Relaxed crystal structures

BiMnSe2Br (C2/m), relaxed in r2SCAN+rVV10:
{"group": "C2/m", "cell": {"a": 12.978, "b": 4.022, "c": 9.82, "beta": 89.67}, "sites": [["Bi", "4i", 0.2816, 0, 0.2006], ["Mn", "2a", 0, 0, 0], ["Mn", "2c", 0, 0, 0.5], ["Se", "4i", 0.0716, 0, 0.7511], ["Se", "4i", 0.3642, 0, 0.944], ["Br", "4i", 0.3675, 0, 0.5655]]}

Na2Mn2BiAs (P4mm), relaxed in r2SCAN+rVV10:
{"group": "P4mm", "cell": {"a": 4.32, "c": 7.347}, "sites": [["Mn", "2c", 0.5, 0, 0], ["Bi", "1a", 0, 0, 0.2444], ["As", "1b", 0.5, 0.5, 0.8042], ["Na", "1b", 0.5, 0.5, 0.3847], ["Na", "1a", 0, 0, 0.676]]}

KMn4BiAs2 (P4mm), relaxed in r2SCAN+rVV10:
{"group": "P4mm", "cell": {"a": 4.231, "c": 10.331}, "sites": [["As", "1a", 0, 0, 0], ["Mn", "2c", 0.5, 0, 0.1481], ["Mn", "2c", 0.5, 0, 0.8514], ["Bi", "1b", 0.5, 0.5, 0.3205], ["As", "1b", 0.5, 0.5, 0.7181], ["K", "1a", 0, 0, 0.5322]]}

Li2Mn2BiAs (P4/nmm), relaxed in r2SCAN+rVV10:
{"group": "P4/nmm", "origin": 2, "cell": {"a": 4.254, "c": 13.149}, "sites": [["Li", "2a", 0.75, 0.25, 0], ["Mn", "4f", 0.75, 0.25, 0.2299], ["As", "2c", 0.25, 0.25, 0.1208], ["Bi", "2c", 0.25, 0.25, 0.6297], ["Li", "2c", 0.25, 0.25, 0.4081]]}

RbLiMn2Bi2 (P4/nmm), relaxed in r2SCAN+rVV10:
{"group": "P4/nmm", "origin": 2, "cell": {"a": 4.701, "c": 15.332}, "sites": [["Li", "2a", 0.75, 0.25, 0], ["Mn", "4f", 0.75, 0.25, 0.2158], ["Bi", "2c", 0.25, 0.25, 0.1103], ["Bi", "2c", 0.25, 0.25, 0.6771], ["Rb", "2c", 0.25, 0.25, 0.4159]]}

Ba2Mn2BiSb3 (Imm2), relaxed in r2SCAN+rVV10:
{"group": "Imm2", "cell": {"a": 4.487, "b": 24.261, "c": 4.568}, "sites": [["Ba", "4d", 0, 0.1152, 0], ["Mn", "4d", 0, 0.2506, 0.5008], ["Sb", "4d", 0, 0.3158, 0.0008], ["Bi", "2a", 0, 0, 0.5087], ["Sb", "2b", 0, 0.5, 0.4525]]}

Ba2Mn2BiAs3 (Imm2), relaxed in r2SCAN:
{"group": "Imm2", "cell": {"a": 4.223, "b": 23.749, "c": 4.363}, "sites": [["Ba", "4d", 0, 0.1163, 0], ["Mn", "4d", 0, 0.2509, 0.5008], ["As", "4d", 0, 0.3107, 0.0009], ["Bi", "2a", 0, 0, 0.5129], ["As", "2b", 0, 0.5, 0.4529]]}

Sr2Mn2BiAs3 (Imm2), relaxed in r2SCAN:
{"group": "Imm2", "cell": {"a": 4.271, "b": 22.417, "c": 4.182}, "sites": [["Sr", "4d", 0, 0.1157, 0], ["Mn", "4d", 0, 0.2493, 0.4996], ["As", "4d", 0, 0.3158, -0.0004], ["As", "2a", 0, 0, 0.504], ["Bi", "2b", 0, 0.5, 0.4458]]}

Sr2Mn2BiAs3 (Imm2), relaxed in r2SCAN+rVV10:
{"group": "Imm2", "cell": {"a": 4.252, "b": 22.237, "c": 4.155}, "sites": [["Sr", "4d", 0, 0.116, 0], ["Mn", "4d", 0, 0.2492, 0.4997], ["As", "4d", 0, 0.3164, 0.9997], ["As", "2a", 0, 0, 0.5022], ["Bi", "2b", 0, 0.5, 0.4492]]}

Sr2Mn2BiAs3 (Imm2), relaxed in HSE06:
{"group": "Imm2", "cell": {"a": 4.287, "b": 22.606, "c": 4.198}, "sites": [["Sr", "4d", 0, 0.1142, 0], ["Mn", "4d", 0, 0.2494, 0.5], ["As", "4d", 0, 0.3177, 1], ["As", "2a", 0, 0, 0.5033], ["Bi", "2b", 0, 0.5, 0.4462]]}
